Relaxed crystal structures

CaSiTeO6 (P312), relaxed in revTPSS:
{"group": "P312", "cell": {"a": 4.939, "c": 5.116}, "sites": [["Ca", "1a", 0, 0, 0], ["Si", "1d", "1/3", "2/3", 0.5], ["Te", "1f", "2/3", "1/3", 0.5], ["O", "6l", 0.0199, 0.3847, 0.704]]}

Na3LiTeO5 (P-1), relaxed in r2SCAN:
{"group": "P-1", "cell": {"a": 5.651, "b": 6.022, "c": 7.687, "alpha": 76.41, "beta": 70.7, "gamma": 73.53}, "sites": [["Na", "2i", 0.0215, 0.2417, 0.4888], ["Na", "2i", 0.1878, 0.0529, 0.1101], ["Na", "2i", 0.2023, 0.5605, 0.0821], ["Li", "2i", 0.3741, 0.8696, 0.6565], ["Te", "2i", 0.3964, 0.3427, 0.6979], ["O", "2i", 0.1424, 0.1616, 0.7713], ["O", "2i", 0.1479, 0.6218, 0.7696], ["O", "2i", 0.3477, 0.4451, 0.4326], ["O", "2i", 0.348, 0.9213, 0.3951], ["O", "2i", 0.4843, 0.276, 0.922]]}
